Relaxed structures from a DFT study of interstitial O in GaAs (F-43m)

They can include metastable forms and reference structures, such as a clean host or a free molecule. Learned potentials proposed many of the starting structures, and made any amorphous part.

A periodic cell (As128Ga128O), relaxed in HSE06:
257
Lattice="-11.367 11.367 11.367 11.367 -11.367 11.367 11.367 11.367 -11.367" pbc="T T T"
As 12.785 9.945 -9.945
As 9.947 12.785 -9.947
Ga 11.363 8.524 -8.525
Ga 8.525 11.364 -8.526
As 12.785 7.107 -7.103
As 9.943 9.943 -7.103
As 7.104 12.785 -7.106
Ga 11.365 5.686 -5.683
Ga 8.521 8.52 -5.684
Ga 5.684 11.364 -5.684
Ga 11.365 11.364 -5.682
Ga 8.526 14.202 -5.685
As 7.104 4.269 -4.265
As 12.788 4.266 -4.262
As 9.948 7.108 -4.26
As 7.106 9.943 -4.261
As 9.946 12.785 -4.262
As 7.099 15.624 -4.272
As 4.272 18.453 -4.249
Ga 5.666 14.208 -2.86
Ga 5.745 2.85 -2.786
Ga 11.368 2.846 -2.841
Ga 17.049 2.843 -2.842
Ga 2.842 5.681 -2.844
Ga 8.526 5.687 -2.844
Ga 14.209 5.686 -2.84
Ga 5.683 8.522 -2.844
Ga 11.367 8.529 -2.836
Ga 8.53 11.362 -2.839
Ga 2.839 17.041 -2.835
As 7.078 12.785 -1.45
As 1.424 1.418 -1.419
As 7.142 1.418 -1.385
As 12.789 1.424 -1.42
As 18.47 1.422 -1.421
As 4.269 4.264 -1.417
As 9.947 4.266 -1.419
As 15.629 4.261 -1.421
As 1.423 7.102 -1.422
As 7.106 7.106 -1.42
As 12.79 7.107 -1.417
As 4.26 9.943 -1.425
As 9.955 9.951 -1.407
As 4.26 15.624 -1.42
As 1.422 18.464 -1.413
Ga 5.684 0.007 0.008
Ga 11.374 0.002 0.004
Ga 17.051 0.001 0
Ga 2.845 2.844 0
Ga 8.549 2.846 0.024
Ga 14.209 2.843 0.002
Ga 0.002 5.683 -0.002
Ga 5.686 5.686 0.004
Ga 11.368 5.686 0.001
Ga 2.841 8.524 -0.001
Ga 8.528 8.526 0.001
Ga 5.679 11.367 -0.005
Ga 2.838 14.207 0
Ga 8.477 14.221 -0.049
Ga -0.005 17.048 0.003
Ga 5.674 17.057 -0.005
Ga 2.839 19.887 0.008
Ga -0.001 22.731 -0.001
As 7.099 -1.411 1.426
As 12.792 -1.42 1.422
As 4.26 1.425 1.423
As 9.96 1.419 1.436
As 15.629 1.42 1.422
As 1.421 4.261 1.42
As 7.108 4.265 1.425
As 12.788 4.264 1.422
As -1.418 7.102 1.418
As 4.262 7.104 1.422
As 9.948 7.105 1.424
As 1.421 9.946 1.419
As 7.099 9.944 1.417
As 4.26 12.787 1.418
As 9.871 12.796 1.365
As 1.42 15.632 1.42
As 7.092 15.639 1.412
As 4.259 18.472 1.426
Ga 5.67 -2.827 2.842
Ga 11.36 -2.837 2.836
Ga 2.839 0.001 2.842
Ga 8.525 0.003 2.848
Ga 14.211 -0.001 2.845
Ga 0.009 2.831 2.84
Ga 5.684 2.843 2.844
Ga 17.052 2.84 2.84
Ga -2.814 5.656 2.838
Ga 2.842 5.682 2.841
Ga 8.527 5.685 2.845
Ga 14.211 5.683 2.839
Ga 0.002 8.524 2.839
Ga 5.681 8.525 2.84
Ga 11.372 8.524 2.844
Ga 2.84 11.368 2.84
Ga 8.504 11.378 2.837
Ga -0.003 14.215 2.837
Ga 5.675 14.216 2.835
Ga 2.838 17.052 2.844
Ga 11.374 2.844 2.85
As 12.783 -4.257 4.257
As 7.084 -4.239 4.265
As 4.255 -1.413 4.267
As 9.944 -1.42 4.265
As 15.631 -1.424 4.262
As 1.423 1.416 4.265
As 7.103 1.423 4.266
As 12.788 1.419 4.266
As -1.404 4.245 4.265
As 4.262 4.262 4.264
As 9.946 4.263 4.266
As 15.627 4.26 4.259
As -4.219 7.063 4.267
As 1.422 7.104 4.26
As 7.103 7.104 4.261
As 12.791 7.102 4.265
As -1.418 9.949 4.257
As 4.261 9.946 4.26
As 9.934 9.948 4.25
As -4.259 12.786 4.264
As 1.422 12.799 4.252
As 7.088 12.791 4.261
As -1.422 15.633 4.262
As 4.26 15.633 4.264
Ga 5.68 -5.679 5.684
Ga 2.838 -2.84 5.686
Ga 8.528 -2.843 5.688
Ga 14.208 -2.843 5.682
Ga 5.684 0.001 5.688
Ga 11.364 0 5.686
Ga 2.844 2.839 5.685
Ga 8.524 2.844 5.687
Ga 14.204 2.842 5.681
Ga 0.007 5.68 5.682
Ga 5.684 5.684 5.683
Ga 11.366 5.684 5.686
Ga 17.052 5.675 5.677
Ga -2.825 8.518 5.679
Ga 2.842 8.525 5.68
Ga 8.519 8.527 5.681
Ga 14.224 8.497 5.697
Ga -5.637 11.347 5.704
Ga 11.331 11.323 5.725
Ga -0.001 11.385 5.666
Ga 5.676 11.366 5.685
Ga -2.842 14.213 5.685
Ga 2.84 14.212 5.684
Ga 8.507 14.21 5.675
As 7.101 -7.101 7.106
As 4.261 -4.259 7.107
As 9.953 -4.272 7.102
As 15.628 -4.266 7.101
As 1.42 -1.419 7.108
As 7.105 -1.422 7.108
As 12.786 -1.423 7.103
As 4.264 1.421 7.109
As 9.942 1.42 7.108
As 15.62 1.417 7.095
As 1.425 4.261 7.105
As 7.102 4.264 7.107
As 12.785 4.261 7.106
As -1.412 7.105 7.098
As 4.265 7.105 7.101
As 9.946 7.109 7.103
As -4.231 9.93 7.122
As 7.101 9.947 7.103
As 1.426 9.974 7.077
As -1.418 12.794 7.102
As 4.261 12.792 7.104
As -7.002 12.752 7.201
Ga 11.371 -8.528 8.527
Ga 8.528 -5.685 8.525
Ga 5.682 -2.839 8.53
Ga 11.368 -2.845 8.523
Ga 2.84 0.003 8.53
Ga 8.521 0.001 8.531
Ga 14.205 -0.002 8.523
Ga -0.007 2.848 8.523
Ga 5.68 2.846 8.532
Ga 11.363 2.842 8.527
Ga -2.854 5.689 8.505
Ga 2.847 5.682 8.524
Ga 8.524 5.687 8.525
Ga -5.679 8.522 8.529
Ga 5.683 8.525 8.526
Ga 11.372 8.514 8.536
Ga 0 8.567 8.484
Ga -2.825 11.372 8.534
Ga 2.842 11.372 8.525
Ga 8.52 11.369 8.524
Ga -8.511 11.355 8.551
As 9.948 -7.107 9.946
As 7.106 -4.264 9.945
As 9.949 -1.422 9.943
As 1.415 1.428 9.945
As 12.785 1.42 9.945
As -1.439 4.28 9.922
As 9.941 4.263 9.947
As -4.263 7.105 9.946
As 7.101 7.103 9.948
As 1.432 7.17 9.88
As 9.946 9.946 9.942
As -1.412 9.952 9.947
As 4.265 9.95 9.945
As 4.261 -1.417 9.952
As 7.098 1.42 9.952
As 4.254 4.254 9.958
As -7.096 9.934 9.963
Ga -0.028 5.796 11.255
Ga 8.527 -8.529 11.366
Ga 5.686 -5.688 11.364
Ga 2.84 -2.837 11.373
Ga 8.528 -2.84 11.363
Ga 0.006 0.021 11.381
Ga 5.666 0.015 11.381
Ga 11.365 0 11.366
Ga 8.518 2.843 11.369
Ga 2.8 2.855 11.39
Ga 5.677 5.68 11.369
Ga -2.854 8.545 11.362
Ga 2.846 8.529 11.367
Ga 8.524 8.525 11.364
As 1.369 4.411 12.644
As 7.108 -7.109 12.786
As 4.269 -4.267 12.786
As 1.43 -1.413 12.809
As 7.106 -1.42 12.782
As 4.231 1.416 12.814
As 9.945 1.423 12.785
As 7.094 4.257 12.794
As -1.438 7.128 12.772
As 4.256 7.096 12.794
As 9.942 7.103 12.788
As 7.103 9.945 12.786
Ga -0.202 3.09 13.956
Ga 5.754 -2.906 14.199
Ga 2.984 -0.157 14.25
Ga 8.525 -0.001 14.205
Ga 5.671 2.832 14.217
Ga -2.88 5.724 14.198
Ga 2.802 5.67 14.193
Ga 8.518 5.681 14.208
Ga 5.681 8.521 14.205
O 1.26 2.277 14.637
As 4.23 4.241 15.629
As -1.48 4.31 15.629
As 7.098 7.099 15.63
As 4.38 -1.533 15.67
As 1.735 1.156 15.883
Ga 0.008 5.677 17.036
Ga 5.664 5.671 17.035
Ga 2.965 2.81 17.191
As 1.439 -1.439 18.488
As -1.431 1.43 18.471
As 1.429 4.248 18.469

A periodic cell (As128Ga128O, charge -2), relaxed in HSE06:
257
Lattice="-11.367 11.367 11.367 11.367 -11.367 11.367 11.367 11.367 -11.367" pbc="T T T"
Ga 8.528 11.366 -8.526
As 7.11 7.11 -7.106
As 12.787 7.108 -7.104
As 9.949 9.946 -7.104
As 7.11 12.782 -7.102
Ga 11.367 5.687 -5.683
Ga 8.528 8.526 -5.683
As 7.104 4.262 -4.263
As 4.263 7.102 -4.262
As 9.945 7.103 -4.26
As 7.098 9.944 -4.268
As 4.263 12.79 -4.262
Ga 2.886 17.088 -2.88
Ga 11.36 2.845 -2.839
Ga 17.055 2.845 -2.838
Ga 2.835 5.687 -2.835
Ga 8.521 5.679 -2.836
Ga 14.202 5.676 -2.846
Ga 5.686 8.519 -2.839
Ga 11.367 8.525 -2.835
Ga 8.518 11.361 -2.846
Ga 5.687 14.214 -2.838
As 1.412 1.444 -1.412
As 7.104 1.421 -1.421
As 4.262 4.262 -1.421
As 9.949 4.269 -1.415
As 15.629 4.262 -1.421
As 1.418 7.11 -1.415
As 7.11 7.108 -1.415
As 12.779 7.081 -1.43
As 4.257 9.944 -1.427
As 9.923 9.937 -1.43
As 1.422 12.782 -1.415
As 7.104 12.787 -1.421
As 4.259 15.635 -1.427
As 1.429 18.448 -1.411
Ga 5.69 -0.006 0.004
Ga 11.367 0 0.004
Ga 17.053 0.006 -0.003
Ga 2.835 2.849 0.004
Ga 8.521 2.847 -0.004
Ga 14.202 2.838 -0.007
Ga 5.688 5.679 -0.004
Ga 11.322 5.721 0.038
Ga 2.842 8.526 0.003
Ga 8.563 8.48 0.038
Ga -0.001 11.366 0.004
Ga 5.679 11.361 -0.007
Ga 2.847 14.211 -0.003
Ga 0.006 17.043 0.004
As 1.421 -1.421 1.419
As 7.11 -1.423 1.426
As 12.787 -1.421 1.424
As 18.465 -1.419 1.426
As 4.263 1.422 1.418
As 9.945 1.423 1.42
As 15.63 1.423 1.42
As 1.418 4.269 1.426
As 7.11 4.269 1.424
As 12.779 4.253 1.398
As 4.265 7.103 1.42
As 1.42 9.946 1.424
As 7.094 9.937 1.398
As 4.265 12.789 1.42
As 1.422 15.623 1.427
As 10.031 7.189 1.506
Ga 5.68 -2.841 2.841
Ga 17.046 -2.842 2.842
Ga 2.842 0 2.838
Ga 8.528 0 2.842
Ga 14.208 0.003 2.842
Ga 0 2.838 2.841
Ga 5.686 2.845 2.836
Ga 11.367 2.848 2.842
Ga 17.057 2.838 2.848
Ga 14.221 5.634 2.829
Ga -2.838 5.676 2.848
Ga 2.842 5.687 2.842
Ga 8.563 5.721 2.797
Ga -0.004 8.525 2.842
Ga 5.69 8.525 2.842
Ga 2.845 11.367 2.842
Ga 8.475 11.38 2.829
Ga -0.001 14.205 2.842
Ga 5.679 14.216 2.848
Ga 2.841 17.054 2.841
Ga -0.001 19.892 2.838
Ga 11.6 8.758 3.075
As 7.098 -4.257 4.265
As 12.787 -4.265 4.263
As 4.259 -1.421 4.263
As 9.949 -1.421 4.263
As 15.626 -1.421 4.263
As 1.42 1.417 4.263
As 7.098 1.415 4.261
As 12.787 1.423 4.263
As -1.416 4.256 4.265
As 4.257 4.256 4.261
As 9.923 4.253 4.254
As 15.652 4.253 4.271
As 12.787 6.966 4.263
As -4.254 7.081 4.271
As 1.42 7.107 4.263
As 7.094 7.081 4.254
As -1.423 9.946 4.263
As 4.264 9.946 4.263
As 9.807 9.946 4.263
As -4.254 12.811 4.254
As 1.42 12.784 4.263
As 7.095 12.811 4.271
As -1.416 15.636 4.261
As 4.257 15.636 4.265
Ga 5.686 -5.687 5.689
Ga 2.841 -2.842 5.687
Ga 8.528 -2.842 5.683
Ga 14.208 -2.845 5.684
Ga -0.001 0 5.687
Ga 5.679 -0.001 5.684
Ga 11.366 0.003 5.684
Ga 17.046 0 5.683
Ga -2.845 2.844 5.689
Ga 2.841 2.838 5.684
Ga 8.518 2.838 5.678
Ga 14.208 2.848 5.683
Ga 11.354 5.634 5.696
Ga -5.722 5.721 5.728
Ga -0.001 5.687 5.683
Ga 5.679 5.676 5.678
Ga -2.849 8.525 5.683
Ga 2.845 8.525 5.684
Ga 8.475 8.512 5.696
Ga -5.635 11.38 5.696
Ga -0.004 11.367 5.684
Ga 5.69 11.367 5.683
Ga -2.838 14.216 5.677
Ga 2.842 14.205 5.683
Ga -5.677 17.054 5.677
As 12.779 -7.095 7.127
As 4.263 -4.264 7.107
As 9.945 -4.265 7.105
As 1.42 -1.421 7.106
As 7.11 -1.419 7.099
As 12.787 -1.421 7.101
As -1.422 1.422 7.107
As 4.263 1.422 7.107
As 9.945 1.423 7.105
As -4.269 4.268 7.101
As 1.422 4.269 7.099
As 7.104 4.262 7.104
As 12.796 4.253 7.127
As -1.424 7.103 7.105
As 4.265 7.103 7.105
As 9.951 7.109 7.099
As -4.254 9.937 7.127
As 1.42 9.946 7.101
As 7.095 9.954 7.127
As -1.424 12.789 7.105
As 4.265 12.789 7.105
As 1.418 15.623 7.099
Ga 8.521 -5.689 8.529
Ga 5.69 -2.836 8.521
Ga 11.367 -2.842 8.522
Ga 2.841 0 8.532
Ga 8.522 0.006 8.528
Ga 14.208 0 8.522
Ga 0.006 2.849 8.521
Ga 5.687 2.845 8.531
Ga 11.372 2.838 8.532
Ga -2.847 5.679 8.529
Ga 2.847 5.68 8.528
Ga 8.533 5.692 8.517
Ga -5.722 8.48 8.487
Ga -0.001 8.526 8.522
Ga 5.679 8.531 8.532
Ga -2.838 11.361 8.532
Ga 2.842 11.366 8.522
Ga 8.563 11.412 8.487
Ga -5.692 14.2 8.517
Ga 11.354 8.512 8.575
Ga -8.513 11.38 8.575
As 9.949 -7.111 9.94
As 7.104 -4.263 9.946
As 4.285 -1.413 9.937
As 9.951 -1.419 9.94
As 1.429 1.444 9.937
As -1.421 4.262 9.946
As 9.946 4.262 9.946
As -4.269 7.108 9.94
As 1.422 7.11 9.94
As 7.104 7.104 9.946
As 1.418 12.782 9.94
As 7.11 12.784 9.94
As 7.098 1.417 9.952
As 4.259 4.256 9.952
As -7.082 9.937 9.955
As -1.416 9.944 9.952
As 4.257 9.948 9.952
As 9.923 9.954 9.955
Ga 2.854 -2.855 11.317
Ga -0.013 0.013 11.317
Ga 8.521 -8.522 11.361
Ga 5.675 -5.675 11.375
Ga 11.36 -5.687 11.364
Ga 8.529 -2.836 11.36
Ga 5.645 0.045 11.405
Ga -2.834 2.833 11.375
Ga 2.886 2.803 11.405
Ga 8.519 2.845 11.363
Ga -5.68 5.679 11.362
Ga 0.006 5.687 11.36
Ga 5.687 5.678 11.363
Ga -8.526 8.525 11.36
Ga -2.845 8.519 11.364
Ga 2.841 8.525 11.37
Ga 8.518 8.531 11.371
As 1.42 -1.421 12.649
As 9.945 -9.945 12.785
As 7.104 -7.105 12.788
As 4.257 -4.258 12.793
As 9.943 -4.264 12.787
As 7.113 -1.413 12.765
As -1.416 1.415 12.793
As 9.943 1.422 12.787
As -4.263 4.262 12.788
As 1.429 4.272 12.765
As 7.098 4.256 12.791
As -7.104 7.103 12.785
As -1.422 7.102 12.787
As 4.263 7.102 12.787
As 9.945 7.103 12.785
As 4.177 1.336 12.873
Ga 5.733 -2.855 14.196
Ga 8.518 0 14.209
Ga 5.645 2.803 14.164
Ga -0.013 2.891 14.196
Ga -2.849 5.687 14.215
Ga 2.841 5.677 14.209
Ga 8.522 5.68 14.203
Ga -0.001 8.522 14.209
Ga 2.608 -0.234 14.442
O 1.42 -1.421 15.629
As 4.401 -1.421 15.63
As 1.42 1.559 15.629
As -1.444 4.272 15.638
As 4.285 4.272 15.621
Ga 2.609 -2.609 16.818
Ga 0.233 -0.233 16.817
Ga -2.804 2.803 17.095
Ga 2.854 2.891 17.063
Ga 0 5.677 17.05
As 4.178 -4.178 18.387
As -1.337 1.336 18.386
As 4.257 1.415 18.466
As -4.257 4.256 18.468
As 1.421 -1.421 18.61
Ga -0.045 2.803 19.854
Ga 0 0 22.727

A periodic cell (As128Ga128O), relaxed in DD-r2SCAN (8.6% exact exchange):
257
Lattice="-11.3152 11.3152 11.3152 11.3152 -11.3152 11.3152 11.3152 11.3152 -11.3152" pbc="T T T"
As 12.725 9.9 -9.9
As 9.9 12.726 -9.901
Ga 11.309 8.485 -8.486
As 12.726 7.074 -7.07
As 9.895 9.898 -7.071
Ga 11.312 5.66 -5.657
Ga 8.48 8.481 -5.658
Ga 14.139 8.489 -5.655
Ga 5.657 11.312 -5.658
Ga 11.312 11.312 -5.657
Ga 8.486 14.138 -5.66
As 7.065 15.553 -4.253
As 7.069 4.249 -4.246
As 12.728 4.247 -4.242
As 9.901 7.076 -4.241
As 7.072 9.898 -4.242
As 9.899 12.727 -4.242
As 4.25 18.369 -4.23
Ga 5.717 2.837 -2.773
Ga 11.315 2.833 -2.828
Ga 16.97 2.83 -2.829
Ga 8.485 5.662 -2.831
Ga 14.142 5.66 -2.826
Ga 5.655 8.483 -2.831
Ga 11.314 8.49 -2.823
Ga 8.489 11.311 -2.826
Ga 5.639 14.144 -2.846
Ga 2.825 16.964 -2.822
As 1.416 1.412 -1.412
As 7.108 1.412 -1.378
As 12.728 1.418 -1.414
As 18.384 1.416 -1.414
As 4.248 4.245 -1.411
As 9.9 4.247 -1.413
As 15.556 4.242 -1.415
As 1.415 7.07 -1.415
As 7.072 7.074 -1.413
As 12.73 7.075 -1.41
As 4.239 9.898 -1.418
As 9.909 9.906 -1.4
As 7.045 12.727 -1.443
As 4.239 15.553 -1.413
As 1.414 18.38 -1.408
Ga 5.657 0.007 0.007
Ga 11.32 0.002 0.004
Ga 16.971 0.002 0
Ga 2.83 2.832 0
Ga 8.508 2.833 0.024
Ga 14.143 2.83 0.002
Ga 19.802 2.826 -0.001
Ga 0 5.657 -0.002
Ga 5.658 5.661 0.004
Ga 11.315 5.66 0
Ga 16.973 5.653 -0.003
Ga 2.827 8.486 -0.001
Ga 8.488 8.488 0.001
Ga 5.651 11.315 -0.005
Ga 2.824 14.142 0
Ga 8.438 14.156 -0.047
Ga 5.647 16.979 -0.004
Ga 2.825 19.797 0.008
As 7.064 -1.404 1.419
As 12.732 -1.414 1.416
As 4.239 1.418 1.417
As 9.913 1.413 1.429
As 15.556 1.414 1.415
As 1.413 4.242 1.413
As 7.073 4.245 1.419
As 12.728 4.245 1.415
As 18.389 4.239 1.413
As -1.414 7.07 1.411
As 4.241 7.072 1.415
As 9.901 7.073 1.417
As 1.413 9.901 1.412
As 7.065 9.9 1.41
As 4.239 12.729 1.412
As 9.827 12.738 1.362
As 1.412 15.561 1.413
As 7.059 15.567 1.407
As 4.238 18.388 1.419
Ga 5.643 -2.815 2.829
Ga 11.306 -2.824 2.823
Ga 2.825 0 2.829
Ga 8.485 0.003 2.835
Ga 14.144 -0.001 2.832
Ga 19.799 -0.003 2.828
Ga 0.008 2.818 2.827
Ga 5.657 2.831 2.831
Ga 11.32 2.831 2.837
Ga 16.972 2.827 2.828
Ga -2.802 5.629 2.825
Ga 2.828 5.656 2.828
Ga 8.486 5.659 2.832
Ga 14.145 5.658 2.826
Ga 0 8.486 2.826
Ga 5.654 8.487 2.827
Ga 11.318 8.485 2.831
Ga 2.826 11.316 2.827
Ga 8.464 11.326 2.824
Ga -0.005 14.151 2.823
Ga 5.648 14.151 2.823
Ga 2.824 16.974 2.831
As 7.052 -4.221 4.245
As 12.723 -4.238 4.238
As 4.235 -1.408 4.247
As 9.897 -1.414 4.246
As 15.559 -1.417 4.243
As 1.415 1.409 4.246
As 7.069 1.417 4.247
As 12.728 1.413 4.247
As 18.385 1.411 4.241
As -1.399 4.225 4.246
As 4.241 4.243 4.244
As 9.9 4.244 4.247
As 15.554 4.241 4.239
As -4.201 7.03 4.247
As 1.414 7.072 4.241
As 7.068 7.072 4.242
As 12.731 7.07 4.246
As -1.414 9.904 4.237
As 4.24 9.901 4.24
As 9.885 9.902 4.23
As -4.242 12.728 4.245
As 1.414 12.742 4.232
As 7.055 12.732 4.241
As -1.418 15.562 4.242
As 4.239 15.562 4.244
Ga -0.003 11.334 5.64
Ga 8.467 14.145 5.65
Ga 5.653 -5.653 5.658
Ga 8.488 -2.83 5.662
Ga 14.141 -2.83 5.656
Ga 5.656 0.001 5.662
Ga 11.311 0 5.661
Ga 2.829 2.825 5.659
Ga 8.483 2.831 5.661
Ga 14.138 2.83 5.655
Ga 16.972 5.649 5.651
Ga 0.006 5.654 5.656
Ga 5.656 5.658 5.657
Ga 11.312 5.659 5.66
Ga -2.814 8.479 5.653
Ga 2.827 8.487 5.654
Ga 8.478 8.488 5.655
Ga 14.158 8.458 5.671
Ga -5.613 11.295 5.678
Ga 5.649 11.314 5.659
Ga 11.274 11.274 5.695
Ga -2.831 14.148 5.658
Ga 2.826 14.148 5.658
As 1.417 9.93 7.044
As 7.067 -7.068 7.073
As 9.907 -4.253 7.07
As 4.24 -4.239 7.075
As 15.555 -4.247 7.068
As 1.412 -1.412 7.076
As 7.071 -1.416 7.075
As 12.726 -1.416 7.07
As 4.243 1.415 7.077
As 9.895 1.414 7.075
As 15.547 1.411 7.063
As 1.417 4.241 7.073
As 7.068 4.245 7.074
As 12.725 4.242 7.073
As -1.407 7.072 7.066
As 4.243 7.072 7.069
As 9.899 7.077 7.071
As -4.214 9.885 7.089
As 7.067 9.902 7.071
As -1.414 12.736 7.07
As 4.24 12.734 7.072
As 9.888 12.739 7.072
As -6.972 12.695 7.168
Ga -0.001 8.529 8.444
Ga 11.317 -8.489 8.488
Ga 8.488 -5.658 8.486
Ga 14.143 -5.66 8.485
Ga 5.655 -2.826 8.491
Ga 11.315 -2.832 8.484
Ga 2.825 0.003 8.492
Ga 8.48 0.001 8.492
Ga 14.138 -0.001 8.485
Ga -0.008 2.835 8.484
Ga 5.653 2.833 8.493
Ga 11.309 2.829 8.488
Ga -2.843 5.664 8.466
Ga 2.833 5.656 8.485
Ga 8.483 5.661 8.486
Ga -5.655 8.483 8.49
Ga 5.655 8.486 8.487
Ga 11.319 8.477 8.495
Ga -8.474 11.304 8.511
Ga -2.814 11.32 8.495
Ga 2.827 11.32 8.486
Ga 8.478 11.317 8.486
As 1.424 7.14 9.833
As 9.901 -7.075 9.9
As 7.072 -4.244 9.9
As 4.24 -1.41 9.907
As 9.902 -1.416 9.898
As 1.407 1.422 9.901
As 7.064 1.414 9.907
As 12.726 1.414 9.9
As 4.233 4.234 9.913
As 9.894 4.244 9.902
As -1.434 4.261 9.876
As -4.245 7.073 9.9
As 7.067 7.07 9.903
As -7.066 9.889 9.917
As -1.407 9.907 9.902
As 4.244 9.905 9.9
As 9.9 9.901 9.896
Ga -0.032 5.774 11.2
Ga 2.825 -2.823 11.322
Ga 8.487 -2.827 11.311
Ga 0.005 0.021 11.331
Ga 5.637 0.016 11.33
Ga 11.312 0 11.314
Ga 2.785 2.842 11.339
Ga 8.478 2.83 11.317
Ga 5.649 5.655 11.318
Ga 11.309 5.656 11.317
Ga -2.843 8.506 11.31
Ga 2.832 8.49 11.315
Ga 8.483 8.487 11.312
Ga 11.313 11.313 11.314
As 1.362 4.397 12.581
As 4.248 -4.247 12.727
As 7.072 -1.414 12.723
As 9.897 1.417 12.727
As 7.06 4.238 12.736
As -1.433 7.096 12.714
As 4.235 7.065 12.735
As 9.894 7.071 12.73
As 7.069 9.9 12.728
As 1.422 -1.406 12.752
As 4.208 1.409 12.757
Ga -0.196 3.078 13.887
Ga 5.728 -2.894 14.134
Ga 8.484 -0.001 14.14
Ga 2.787 5.645 14.128
Ga -2.864 5.694 14.135
Ga 8.477 5.656 14.143
Ga 5.653 8.482 14.14
Ga 2.97 -0.158 14.187
Ga 5.642 2.819 14.152
O 1.271 2.263 14.548
As 4.361 -1.528 15.598
As 4.206 4.22 15.557
As -1.468 4.285 15.558
As 7.063 7.066 15.559
As 1.725 1.149 15.811
Ga 5.635 5.645 16.957
Ga 0.008 5.651 16.959
Ga 2.947 2.797 17.112
As 1.43 -1.429 18.401
As 1.42 4.229 18.385
